Relaxed point defects in Ag2CNSClO4 (C2/c)

Each is one defect in a periodic cell, named by the atoms that it adds and removes. Nearby atoms may have rearranged, and its site needn't be the most stable one. Unless it was free, the lattice is the bulk crystal's, which may come from another functional.

P in place of one S atom (Ag24C12Cl12N12O48PS11, charge -1), loosely relaxed in r2SCAN:
120
Lattice="-7.6047 7.1507 0.0504 -7.6047 -7.1507 0.0504 -6.2969 0 17.0568" pbc="T T T"
Ag -3.797 -1.166 0.028
N -1.587 -1.164 0.15
N -9.151 -3.649 0.161
N -9.184 1.185 0.189
C -8.464 -3.655 1.12
C -8.497 1.153 1.148
C -8.491 5.949 1.149
O -4.271 -3.37 1.484
O -11.876 -0.954 1.511
O -4.267 1.381 1.452
Ag -6.407 -1.332 2.241
Ag -13.975 1.054 2.251
Ag -6.404 3.432 2.253
S -7.494 -3.676 2.445
S -7.521 1.103 2.469
S -7.502 5.896 2.459
O -3.936 -0.561 2.744
Cl -3.775 0.893 2.721
O -11.54 -2.931 2.754
Cl -11.379 -1.476 2.762
O -11.532 1.826 2.806
Cl -11.375 3.281 2.794
O -9.978 -1.162 2.922
O -2.375 1.213 2.875
O -9.975 3.6 2.946
O -4.543 1.475 3.796
O -12.144 -0.919 3.853
O -12.14 3.852 3.877
Ag -9.212 -3.785 4.267
Ag -9.214 0.969 4.322
Ag -9.201 5.755 4.293
O -6.213 3.862 4.747
O -6.203 -0.895 4.759
O -13.788 1.487 4.798
O -8.407 -1.211 5.567
O -15.992 1.167 5.613
O -8.414 3.584 5.585
O -6.844 -2.971 5.713
O -6.868 1.813 5.749
Cl -7.011 -1.523 5.785
O -14.411 -0.572 5.797
Cl -14.594 0.877 5.833
Cl -7.019 3.264 5.794
S -10.901 -3.657 6.104
S -10.892 5.854 6.135
S -10.914 1.094 6.165
Ag -12.028 -1.368 6.423
Ag -4.381 1.043 6.39
Ag -12.025 3.44 6.436
O -14.177 -3.403 7.125
O -6.586 -1.064 7.082
O -14.172 1.367 7.124
C -9.825 -3.598 7.349
C -9.819 5.888 7.382
C -9.901 1.135 7.455
N -9.072 -3.554 8.249
N -16.668 -1.24 8.334
N -9.189 1.163 8.395
Ag -7.027 1.149 8.564
N -4.864 1.186 8.626
Ag -14.532 -1.088 8.66
Ag -14.547 3.563 8.689
N -12.359 -1.135 8.768
N -12.359 3.6 8.766
C -11.753 -5.926 9.627
C -11.62 -1.144 9.689
C -11.628 3.648 9.692
O -7.435 -1.431 9.996
O -14.782 1.152 10.048
O -7.284 3.382 9.999
Ag -9.904 -3.594 10.783
Ag -17.262 -0.908 10.837
Ag -9.542 1.352 10.775
S -10.568 -1.158 10.944
P -10.676 -5.881 10.959
S -10.594 3.704 10.961
Cl -14.604 -3.19 11.337
O -14.96 -1.773 11.319
Cl -7.003 -0.946 11.285
O -7.189 0.503 11.325
Cl -14.305 1.513 11.365
O -5.608 -1.246 11.491
O -14.322 2.961 11.476
O -13.195 -3.293 11.629
O -12.946 1.042 11.552
O -7.806 -1.553 12.325
O -15.389 -3.864 12.355
O -15.156 0.926 12.373
Ag -12.263 -5.797 12.748
Ag -12.222 -1.082 12.863
Ag -12.237 3.908 12.867
O -9.411 0.879 13.333
O -9.258 -3.937 13.539
O -16.9 -1.562 13.531
O -11.495 -3.57 14.249
O -11.556 1.11 14.299
O -10.04 2.931 14.342
O -9.93 -1.816 14.362
O -19.092 -1.215 14.367
Cl -10.167 1.475 14.41
Cl -10.105 -3.268 14.489
O -17.49 0.52 14.493
S -13.965 -5.871 14.615
Cl -17.687 -0.925 14.555
S -13.98 -1.118 14.694
S -13.955 3.697 14.731
Ag -7.493 -1.029 14.825
Ag -15.1 -3.456 14.856
Ag -15.055 1.354 14.87
O -9.623 1.037 15.679
O -9.727 -3.652 15.835
C -12.99 -5.899 15.938
O -17.254 -1.384 15.859
C -12.998 -1.148 16.006
C -12.974 3.654 16.043
N -12.303 -1.16 16.961
N -19.914 1.235 16.953
N -12.271 3.612 16.992
Ag -17.66 -3.607 17.127
Ag -17.7 1.226 17.115

P in place of one S atom (Ag24C12Cl12N12O48PS11, charge +1, atomic moments summing to 1.5 μB), loosely relaxed in r2SCAN:
120
Lattice="-7.6047 7.1507 0.0504 -7.6047 -7.1507 0.0504 -6.2969 0 17.0568" pbc="T T T"
Ag -3.8 -1.196 0.039
Ag -11.394 1.219 0.079
Ag -3.788 3.541 0.06
N -1.63 -1.202 0.188
N -9.228 -3.586 0.263
N -9.223 1.18 0.251
C -8.501 -3.615 1.192
C -8.509 1.149 1.19
C -8.513 5.927 1.172
O -4.189 -3.377 1.499
O -11.773 -0.999 1.546
O -4.212 1.363 1.541
Ag -6.396 3.444 2.244
Ag -6.353 -1.312 2.259
Ag -13.948 1.062 2.27
S -7.462 -3.66 2.465
S -7.486 1.109 2.478
S -7.481 5.895 2.45
Cl -11.374 -1.507 2.838
Cl -3.747 0.89 2.823
Cl -11.36 3.287 2.838
O -11.578 -2.955 2.856
O -3.892 -0.562 2.869
O -11.529 1.834 2.865
O -9.962 -5.923 3.071
O -9.975 -1.239 3.082
O -9.964 3.593 3.053
O -12.188 -0.895 3.867
O -4.559 1.484 3.871
O -12.169 3.884 3.879
Ag -9.178 0.974 4.325
Ag -9.139 5.726 4.35
Ag -9.134 -3.756 4.357
O -6.222 3.871 4.828
O -6.2 -0.881 4.852
O -13.825 1.487 4.871
O -8.412 -5.897 5.697
O -8.401 -1.167 5.688
O -8.411 3.624 5.71
O -6.847 -2.934 5.855
Cl -7.006 -1.479 5.891
O -14.499 -0.549 5.889
Cl -14.624 0.91 5.926
O -6.876 1.836 5.865
Cl -7.016 3.293 5.888
S -10.842 -3.653 6.218
S -10.873 1.111 6.176
S -10.832 5.882 6.231
Ag -4.401 1.04 6.296
Ag -11.987 -1.315 6.383
Ag -12.003 3.428 6.408
O -14.146 -3.377 7.217
O -6.563 -1.004 7.181
O -14.15 1.377 7.21
C -9.887 1.138 7.488
C -9.894 -3.641 7.551
C -9.878 5.952 7.56
N -9.194 1.154 8.444
N -9.214 -3.639 8.522
Ag -6.977 -3.592 8.567
N -16.795 -1.164 8.573
Ag -14.558 -1.192 8.593
Ag -7.002 1.179 8.57
N -4.813 1.219 8.558
N -12.348 -1.202 8.731
N -12.365 3.622 8.743
C -11.703 -5.925 9.557
C -11.643 -1.195 9.676
C -11.656 3.641 9.686
O -7.437 -1.403 9.988
O -14.993 0.997 10.028
O -7.387 3.358 9.961
Ag -9.661 -3.639 10.763
Ag -17.089 -0.915 10.829
Ag -9.575 1.316 10.783
P -10.697 -5.914 10.941
S -10.647 -1.177 10.986
S -10.649 3.685 10.985
Cl -6.91 -0.914 11.242
Cl -14.517 -3.324 11.294
O -14.622 -1.867 11.319
O -7.025 0.552 11.251
Cl -14.45 1.47 11.288
O -14.576 2.925 11.327
O -13.055 1.116 11.396
O -13.115 5.896 11.429
O -13.125 -3.69 11.475
O -7.675 -1.464 12.337
O -15.32 -3.886 12.353
O -15.204 0.886 12.377
Ag -12.36 -5.792 12.725
Ag -12.346 -0.957 12.843
Ag -12.344 3.794 12.833
O -9.299 -3.835 13.194
O -16.947 -1.415 13.217
O -9.336 0.891 13.278
O -19.147 -0.968 13.999
O -11.517 -3.722 14.05
O -11.536 1.223 14.111
O -10.083 -1.849 14.232
Cl -10.147 -3.304 14.253
Cl -17.733 -0.807 14.28
O -17.438 0.622 14.35
Cl -10.133 1.494 14.327
O -9.932 2.943 14.321
S -14.027 -5.859 14.685
S -14.008 -1.125 14.718
S -13.991 3.692 14.711
Ag -7.562 -1.05 14.905
Ag -15.15 -3.43 14.954
Ag -15.034 1.346 14.958
O -17.383 -1.423 15.532
O -9.703 0.977 15.608
O -17.26 3.381 15.576
C -12.979 -5.898 15.954
C -12.986 -1.168 16.006
C -12.968 3.643 15.999
N -12.268 -1.19 16.942
N -19.854 1.225 16.93
N -12.252 3.603 16.936

P in place of one S atom (Ag24C12Cl12N12O48PS11, atomic moments summing to 0.7 μB), loosely relaxed in r2SCAN:
120
Lattice="-7.6047 7.1507 0.0504 -7.6047 -7.1507 0.0504 -6.2969 0 17.0568" pbc="T T T"
Ag -3.803 -1.186 0.031
N -9.199 -3.614 0.192
N -1.61 -1.176 0.165
N -9.199 1.183 0.204
C -8.495 -3.631 1.139
C -8.504 1.154 1.157
C -8.508 5.945 1.161
O -4.256 -3.367 1.489
O -11.866 -0.97 1.521
O -4.262 1.381 1.484
Ag -6.394 -1.319 2.234
Ag -13.968 1.065 2.254
Ag -6.407 3.447 2.255
S -7.493 -3.662 2.442
S -7.511 1.11 2.468
S -7.503 5.903 2.461
O -11.542 -2.935 2.79
Cl -11.38 -1.481 2.784
O -3.93 -0.559 2.786
Cl -3.777 0.894 2.754
O -11.519 1.833 2.818
Cl -11.368 3.289 2.805
O -2.381 1.222 2.926
O -9.978 -1.171 2.95
O -9.969 3.613 2.966
O -4.566 1.479 3.821
O -12.156 -0.905 3.861
O -12.151 3.864 3.879
Ag -9.193 -3.773 4.286
Ag -9.206 0.969 4.316
Ag -9.2 5.737 4.313
O -6.208 -0.894 4.803
O -13.802 1.496 4.826
O -6.207 3.859 4.79
O -8.399 -5.957 5.593
O -8.414 -1.216 5.6
O -8.41 3.594 5.634
O -6.839 -2.961 5.78
Cl -7.019 -1.513 5.827
O -14.441 -0.562 5.818
O -6.857 1.826 5.829
Cl -7.016 3.281 5.843
Cl -14.609 0.89 5.86
S -10.871 -3.651 6.151
S -10.883 1.095 6.183
S -10.871 5.865 6.188
Ag -4.358 1.061 6.301
Ag -12.033 -1.344 6.406
Ag -12.017 3.427 6.42
O -6.605 -1.038 7.124
O -14.172 -3.371 7.172
O -14.18 1.367 7.155
C -9.848 -3.584 7.436
C -9.874 1.127 7.477
C -9.832 5.912 7.461
N -9.139 -3.537 8.378
N -16.71 -1.206 8.44
N -9.168 1.146 8.422
Ag -6.98 1.141 8.547
Ag -14.539 -1.079 8.644
N -4.809 1.163 8.57
Ag -14.572 3.554 8.66
N -12.358 -1.155 8.768
N -12.377 3.598 8.76
C -11.684 -5.958 9.557
C -11.621 -1.175 9.689
C -11.651 3.636 9.689
O -7.283 -1.376 10.006
O -14.886 1.155 10.032
O -7.293 3.322 9.986
Ag -9.85 -3.642 10.707
Ag -17.276 -0.995 10.821
Ag -9.532 1.319 10.778
P -10.611 -5.926 10.898
S -10.569 -1.179 10.955
S -10.622 3.669 10.97
Cl -14.575 -3.275 11.327
O -14.835 -1.838 11.293
Cl -6.895 -0.873 11.3
O -7.091 0.58 11.311
Cl -14.369 1.498 11.341
O -13.013 1.01 11.468
O -14.371 2.943 11.478
O -13.175 -3.48 11.633
O -5.498 -1.139 11.557
O -15.398 -3.889 12.344
O -7.712 -1.474 12.325
O -15.203 0.909 12.36
Ag -12.215 -5.74 12.74
Ag -12.258 -1.065 12.86
Ag -12.269 3.843 12.878
O -9.388 0.882 13.309
O -9.211 -3.9 13.445
O -16.929 -1.519 13.453
O -11.47 -3.667 14.109
O -19.138 -1.17 14.232
O -11.557 1.128 14.245
O -9.996 -1.84 14.298
O -10.028 2.93 14.326
Cl -10.101 -3.294 14.395
O -17.563 0.577 14.365
Cl -10.163 1.474 14.379
Cl -17.741 -0.872 14.452
S -13.972 -5.857 14.617
S -14.001 -1.128 14.687
S -13.98 3.688 14.749
Ag -15.152 -3.457 14.891
Ag -7.512 -1.029 14.873
Ag -15.083 1.329 14.899
O -9.644 1.015 15.649
O -9.751 -3.683 15.735
O -17.335 -1.304 15.766
C -12.985 -5.889 15.935
C -12.999 -1.16 15.991
C -12.972 3.65 16.042
N -12.293 -1.175 16.937
N -19.895 1.237 16.938
N -12.259 3.615 16.983
Ag -17.678 -3.578 17.129
Ag -17.695 1.209 17.129

P in place of one S atom (Ag24C12Cl12N12O48PS11, charge -3), loosely relaxed in r2SCAN:
120
Lattice="-7.6047 7.1507 0.0504 -7.6047 -7.1507 0.0504 -6.2969 0 17.0568" pbc="T T T"
N -9.201 -3.448 0.103
N -9.411 1.176 0.13
Ag -11.635 1.291 0.113
C -8.399 5.637 0.876
C -8.485 -3.356 1.04
C -8.694 1.15 1.07
O -4.734 1.448 1.259
O -11.813 3.651 1.481
O -11.827 -0.841 1.552
O -2.452 1.176 1.768
Ag -6.35 3.264 1.983
S -7.301 5.571 2.066
Ag -6.39 -1.074 2.172
Cl -3.779 0.932 2.237
S -7.495 -3.267 2.323
O -3.994 -0.515 2.36
Ag -14.37 1.132 2.374
S -7.696 1.12 2.36
O -11.492 -2.894 2.656
Cl -11.427 -1.448 2.798
Cl -11.514 3.264 2.846
O -11.867 1.853 3.004
O -10.078 -1.07 3.131
O -10.11 3.433 3.117
O -4.037 1.543 3.506
O -4.697 -3.096 3.712
O -12.336 -1.03 3.851
Ag -8.442 -4.751 4.151
Ag -15.796 -0.355 4.193
Ag -9.28 1.155 4.267
O -6.062 3.302 4.472
O -6.213 -0.415 4.742
O -7.972 4.433 5.302
O -6.919 -2.577 5.385
Ag -10.089 -6.299 5.597
O -8.39 -0.753 5.633
Cl -6.959 3.448 5.59
Cl -7.006 -1.166 5.69
S -10.457 -3.537 5.81
O -7.6 2.179 5.877
S -11.005 1.155 6.065
O -14.066 2.088 6.126
Ag -11.816 -1.423 6.39
O -14.091 -0.275 6.375
Ag -12.105 3.54 6.381
S -10.909 5.778 6.406
O -13.785 -3.31 6.799
O -6.499 -0.944 7.028
Cl -14.275 1.002 7.075
C -9.585 -3.314 7.154
C -10.088 1.19 7.412
O -15.614 1.068 7.583
C -9.823 5.519 7.584
N -8.946 -3.18 8.146
O -13.311 1.108 8.127
N -9.425 1.211 8.39
Ag -6.811 -3.143 8.508
Ag -7.299 1.135 8.452
N -9.042 5.365 8.46
Ag -14.478 -1.759 8.656
N -12.275 -1.621 8.748
N -5.251 1.112 8.858
N -12.317 3.771 8.854
C -12.003 -6.051 9.717
C -11.611 -1.44 9.709
C -11.591 3.675 9.774
Ag -9.597 -4.201 9.993
O -7.548 -1.31 10.034
O -7.347 3.269 10.153
O -14.887 0.674 10.259
Ag -17.243 -0.95 10.681
Ag -9.764 1.145 10.735
P -10.79 -6.013 10.953
S -10.639 -1.272 11.01
S -10.562 3.573 11.045
O -14.689 2.834 11.198
Cl -7.059 -0.926 11.341
Cl -14.497 1.409 11.418
Cl -14.648 -3.304 11.489
O -14.96 -1.882 11.461
O -5.672 -1.295 11.48
O -7.21 0.507 11.488
O -13.087 1.188 11.714
O -13.25 -3.458 11.802
O -7.847 -1.597 12.356
O -15.461 -3.956 12.498
O -15.301 0.978 12.542
Ag -12.242 -5.779 12.848
Ag -12.345 -1.022 12.809
Ag -12.327 3.777 12.761
O -9.469 0.803 13.347
O -9.472 -3.947 13.359
O -16.986 -1.538 13.568
O -11.624 -3.645 14.312
O -10.083 -1.862 14.3
O -10.076 2.876 14.319
O -11.601 5.912 14.275
Cl -10.221 -3.318 14.399
O -11.591 1.068 14.359
Cl -10.198 1.426 14.429
O -17.655 0.538 14.504
S -14.071 3.645 14.521
S -14.013 -5.868 14.648
Cl -17.818 -0.914 14.561
S -14.052 -1.087 14.653
Ag -7.581 -1.01 14.735
Ag -15.173 -3.423 14.878
Ag -15.219 1.363 14.936
O -9.628 1.009 15.691
O -17.312 3.419 15.748
C -13.009 3.597 15.768
O -17.421 -1.348 15.884
C -13.003 -1.159 15.91
C -13.153 -5.89 16.042
N -12.25 3.566 16.666
N -12.256 -1.202 16.821
Ag -10.065 -1.37 16.982
N -7.877 -1.428 17
Ag -10.082 3.562 17.046
N -20.144 1.262 17.102

Pd in place of one Ag atom (Ag23C12Cl12N12O48PdS12, charge +1), loosely relaxed in r2SCAN:
120
Lattice="-7.6047 7.1507 0.0504 -7.6047 -7.1507 0.0504 -6.2969 0 17.0568" pbc="T T T"
N -1.597 -1.137 0.121
Pd -11.407 1.193 0.085
Ag -3.817 3.379 0.178
N -9.207 -3.691 0.276
N -9.449 1.046 0.43
C -8.506 5.939 1.12
C -8.493 -3.699 1.215
C -8.637 1.036 1.283
O -4.397 -3.121 1.358
O -11.87 -1.173 1.523
O -4.231 1.206 1.473
O -11.675 1.743 2.053
Ag -6.392 -1.365 2.157
Ag -6.361 3.363 2.277
Cl -11.399 3.219 2.426
S -7.503 5.827 2.42
S -7.485 -3.713 2.515
Ag -14.147 1.006 2.487
S -7.502 1.028 2.456
O -9.986 3.401 2.499
Cl -11.398 -1.558 2.825
Cl -3.747 0.797 2.781
O -3.841 -0.655 2.864
O -11.544 -3.008 2.969
O -9.999 -1.225 2.988
O -2.37 1.195 2.952
O -12.038 3.397 3.692
O -12.183 -0.894 3.845
O -4.577 1.402 3.797
Ag -9.211 -3.787 4.349
Ag -9.113 5.737 4.318
Ag -9.095 0.819 4.405
O -6.116 -1.002 4.72
O -6.213 3.821 4.778
O -13.732 1.456 4.915
O -8.438 3.504 5.524
O -8.306 -1.34 5.561
O -15.964 1.203 5.685
O -6.673 -3.018 5.837
Cl -6.895 -1.574 5.797
O -6.865 1.76 5.76
Cl -7.046 3.212 5.794
O -14.449 -0.598 5.859
Cl -14.583 0.859 5.924
S -10.837 5.824 6.142
S -10.898 -3.698 6.208
S -10.854 1.054 6.175
Ag -12.021 -1.379 6.397
Ag -4.375 1.009 6.361
Ag -11.881 3.4 6.45
O -6.492 -0.996 7.056
O -6.66 3.698 7.095
O -14.159 1.303 7.228
C -9.834 5.863 7.446
C -9.869 -3.63 7.489
C -9.835 1.107 7.466
N -9.141 -3.577 8.415
N -16.735 -1.247 8.442
N -9.129 1.146 8.41
Ag -6.958 -3.575 8.547
Ag -14.546 -1.195 8.621
Ag -6.95 1.188 8.56
N -4.771 1.232 8.709
N -12.362 -1.191 8.753
N -12.373 3.628 8.779
C -11.669 -5.878 9.703
C -11.634 -1.14 9.68
C -11.67 3.668 9.724
O -7.234 -1.317 10.028
O -14.945 1.079 9.987
O -7.407 3.373 10.064
Ag -9.488 -3.394 10.772
Ag -17.228 -1.02 10.77
Ag -9.521 1.372 10.755
S -10.65 -5.824 10.995
S -10.606 -1.072 10.961
S -10.666 3.708 11.028
O -14.832 -1.753 11.331
Cl -6.851 -0.832 11.33
Cl -14.528 1.524 11.292
Cl -14.608 -3.198 11.373
O -7.031 0.62 11.364
O -14.664 2.98 11.362
O -13.146 1.183 11.535
O -13.197 -3.43 11.608
O -13.064 6.025 11.653
O -7.686 -1.442 12.343
O -15.377 0.921 12.3
O -15.389 -3.768 12.449
Ag -12.409 -5.588 12.769
Ag -12.293 -0.982 12.819
Ag -12.388 3.79 12.855
O -9.321 -3.879 13.329
O -9.323 0.979 13.319
O -17.077 -1.011 13.535
O -11.508 -3.546 14.183
O -9.962 -1.763 14.199
O -11.528 1.189 14.167
Cl -10.109 -3.213 14.346
Cl -10.15 1.584 14.338
O -10.056 3.036 14.256
S -14.003 -5.795 14.716
S -14.021 -1.054 14.653
O -19.126 -1.021 14.732
Ag -14.969 1.375 14.728
S -14.002 3.703 14.749
Ag -7.538 -0.981 14.842
Cl -17.714 -0.837 14.803
Ag -15.116 -3.404 15.01
O -17.436 0.64 15.177
O -9.638 -3.593 15.65
O -9.667 1.173 15.645
O -17.108 -1.647 15.818
C -12.868 -5.805 15.891
C -13.013 -1.069 15.953
C -12.999 3.59 16.049
N -19.664 1.337 16.798
N -12.299 -1.077 16.892
Ag -10.084 -0.997 16.943
N -12.303 3.516 16.997

Pd in place of one Ag atom (Ag23C12Cl12N12O48PdS12, charge -1), loosely relaxed in r2SCAN:
120
Lattice="-7.6047 7.1507 0.0504 -7.6047 -7.1507 0.0504 -6.2969 0 17.0568" pbc="T T T"
Ag -11.504 -3.436 0.092
Ag -3.784 -1.382 0.099
N -9.327 -3.485 0.168
N -1.622 -1.224 0.21
Ag -11.369 1.168 0.201
N -9.192 1.226 0.22
C -8.546 -3.559 1.056
C -8.48 1.214 1.162
C -8.463 6.028 1.16
O -4.302 1.453 1.471
O -11.728 3.602 1.515
O -11.671 -1.037 1.552
S -7.421 -3.635 2.248
Ag -6.583 -1.265 2.241
Ag -6.429 3.615 2.248
S -7.375 6.12 2.392
Pd -7.19 -5.879 2.545
S -7.469 1.203 2.451
O -4.258 -0.576 2.678
Cl -3.973 0.855 2.736
Cl -11.19 3.299 2.829
O -11.515 -2.957 2.909
Cl -11.281 -1.517 2.859
O -2.56 1.017 3.028
O -11.064 1.859 2.965
O -9.887 3.91 2.976
O -9.873 -1.262 3.087
O -4.759 1.466 3.788
O -12.1 3.8 3.84
O -12.068 -0.865 3.883
Ag -8.898 -4.224 4.229
Ag -9.002 6.039 4.303
Ag -9.105 0.883 4.352
O -6.252 -0.909 4.823
O -6.25 3.894 4.773
O -13.665 1.582 5.182
O -8.391 -1.165 5.812
O -6.912 1.84 5.762
Cl -7.012 3.3 5.847
O -8.395 3.682 5.756
O -6.845 -2.95 5.864
Cl -6.99 -1.498 5.915
S -10.707 -3.735 6.025
O -14.28 -0.576 5.966
O -15.85 1.185 6.03
S -10.794 5.908 6.085
Cl -14.44 0.868 6.162
S -10.795 1.072 6.234
Ag -4.379 1.062 6.281
Ag -11.877 3.449 6.32
Ag -11.846 -1.427 6.362
O -14.053 -3.437 7.166
O -6.449 -1.025 7.172
C -9.8 -3.705 7.392
C -9.844 5.927 7.423
C -9.806 1.118 7.537
O -13.994 1.204 7.502
N -9.142 -3.681 8.372
N -16.772 -1.23 8.44
N -9.106 1.152 8.488
Ag -6.897 1.21 8.532
Ag -14.558 -1.304 8.613
N -4.697 1.232 8.632
Ag -14.529 3.527 8.574
N -12.326 -1.306 8.714
N -12.306 3.624 8.674
C -11.622 -5.91 9.647
C -11.636 3.634 9.646
C -11.64 -1.242 9.672
O -7.424 3.42 9.929
O -7.461 -1.467 9.953
O -15.111 0.902 10.12
Ag -9.514 -3.48 10.712
Ag -17.154 -1.06 10.777
Ag -9.605 1.301 10.801
S -10.679 -5.887 10.991
S -10.665 -1.166 10.992
S -10.678 3.659 10.98
Cl -6.951 -0.934 11.195
O -7.117 0.521 11.178
Cl -14.544 -3.298 11.273
O -5.544 -1.231 11.332
Cl -14.498 1.439 11.309
O -14.62 2.897 11.28
O -13.152 -3.65 11.429
O -14.668 -1.843 11.353
O -13.096 1.1 11.356
O -15.339 -3.904 12.315
O -7.69 -1.485 12.302
O -15.18 0.928 12.471
Ag -12.45 -5.786 12.765
Ag -12.364 -0.981 12.838
Ag -12.375 3.832 12.834
O -9.311 -3.865 13.255
O -16.923 -1.513 13.294
O -9.401 0.932 13.309
O -11.538 -3.569 14.019
O -19.138 -1.13 14.049
O -11.619 1.249 14.093
O -9.987 -1.8 14.213
O -17.531 0.593 14.206
Cl -10.15 -3.253 14.266
Cl -17.739 -0.845 14.294
Cl -10.22 1.523 14.351
O -10.024 2.972 14.353
S -14.124 -5.863 14.622
S -14.032 -1.117 14.701
S -14.066 3.734 14.687
Ag -15.155 -3.448 14.91
Ag -7.637 -0.989 14.947
Ag -15.177 1.376 14.968
O -9.742 -3.717 15.571
O -17.35 -1.301 15.607
O -9.825 0.993 15.629
C -12.948 -5.927 15.785
C -12.983 -1.189 15.964
C -13.072 3.712 15.991
N -19.692 1.173 16.626
N -12.249 -1.235 16.885
N -12.376 3.698 16.945

Pd in place of one Ag atom (Ag23C12Cl12N12O48PdS12, charge -2, atomic moments summing to 0.5 μB), loosely relaxed in r2SCAN:
120
Lattice="-7.6047 7.1507 0.0504 -7.6047 -7.1507 0.0504 -6.2969 0 17.0568" pbc="T T T"
Ag -3.81 -1.287 0.087
Pd -11.463 1.153 0.133
N -9.223 -3.638 0.267
N -1.622 -1.19 0.292
N -9.638 1.125 0.826
C -8.461 -3.679 1.167
C -8.46 5.962 1.242
C -8.698 1.099 1.53
O -4.11 1.427 1.487
O -11.624 -1.378 1.56
O -11.745 3.791 1.759
Ag -13.519 1.025 1.965
Ag -6.442 3.465 2.143
Ag -6.472 -1.338 2.224
S -7.36 -3.755 2.384
S -7.329 5.964 2.431
S -7.398 1.097 2.549
O -3.995 -0.572 2.741
Cl -3.766 0.868 2.768
Cl -11.227 -1.665 2.918
O -2.367 1.102 3.069
Cl -11.274 3.386 3.057
O -11.359 -3.099 3.151
O -9.855 -1.272 3.153
O -11.389 1.949 3.217
O -9.883 3.76 3.228
O -12.102 -0.943 3.837
O -4.598 1.459 3.797
O -12.096 4.035 4.071
Ag -8.997 -3.864 4.284
Ag -9.018 5.851 4.335
Ag -9.016 0.997 4.442
O -13.784 1.496 4.836
O -6.2 3.875 4.811
O -6.211 -0.867 4.922
O -15.94 1.232 5.785
O -8.322 3.659 5.838
O -6.868 -2.942 5.863
O -8.372 -1.123 5.858
O -14.39 -0.546 5.872
Cl -14.532 0.912 5.911
O -6.783 1.872 5.934
Cl -6.921 3.333 5.932
Cl -6.979 -1.487 5.97
S -10.762 -3.666 6.114
S -10.8 1.127 6.182
S -10.789 5.924 6.157
Ag -11.875 -1.339 6.311
Ag -4.304 1.087 6.279
Ag -11.932 3.445 6.441
O -13.969 -3.31 7.216
O -14.031 1.381 7.185
O -6.458 -1.084 7.261
C -9.847 -3.646 7.472
C -9.856 1.133 7.521
C -9.844 5.982 7.491
N -9.179 -3.629 8.446
N -16.771 -1.151 8.509
N -9.17 1.141 8.483
Ag -14.567 -1.136 8.575
N -12.352 -1.083 8.619
Ag -6.956 1.174 8.553
N -4.742 1.23 8.607
Ag -14.563 3.547 8.616
N -12.348 3.582 8.724
C -11.651 -5.899 9.611
C -11.689 -1.073 9.598
C -11.663 3.597 9.686
O -7.427 3.438 9.843
O -14.983 1.121 9.928
O -7.55 -1.473 9.975
Ag -9.647 -3.37 10.752
Ag -17.161 -1.04 10.812
Ag -9.625 1.306 10.801
S -10.687 -5.866 10.936
S -10.806 -1.069 10.974
S -10.698 3.642 11.006
Cl -14.522 -3.295 11.182
Cl -7.001 -0.946 11.206
O -7.137 0.514 11.176
O -13.131 -3.656 11.315
O -14.634 -1.835 11.268
O -5.6 -1.272 11.312
Cl -14.576 1.518 11.264
O -14.747 2.964 11.384
O -13.169 1.211 11.457
O -15.3 -3.899 12.233
O -7.73 -1.47 12.327
O -15.374 0.845 12.251
Ag -12.442 -5.803 12.715
Ag -12.609 -0.861 12.831
Ag -12.444 3.693 12.847
O -9.483 -3.768 13.219
O -16.973 -1.645 13.186
O -9.331 0.933 13.264
O -10.392 -1.667 13.87
O -17.686 0.448 14.026
O -11.59 5.791 13.955
O -11.674 -3.639 14.117
O -11.538 1.282 14.058
Cl -10.343 -3.088 14.18
Cl -17.802 -0.989 14.191
Cl -10.131 1.479 14.339
O -9.88 2.915 14.437
S -14.114 -5.943 14.574
S -14.142 3.555 14.738
S -14.153 -1.104 14.794
Ag -15.005 -3.507 14.914
Ag -7.45 -1.138 15.025
Ag -15.761 1.616 15.366
O -9.777 -3.253 15.507
O -17.35 -1.389 15.495
O -9.766 0.848 15.58
C -12.862 -5.943 15.651
C -13.021 3.561 15.941
C -13.045 -1.173 15.998
N -19.555 1.206 16.442
N -12.283 -1.205 16.9
N -12.274 3.561 16.856
Ag -17.696 -3.495 17.093
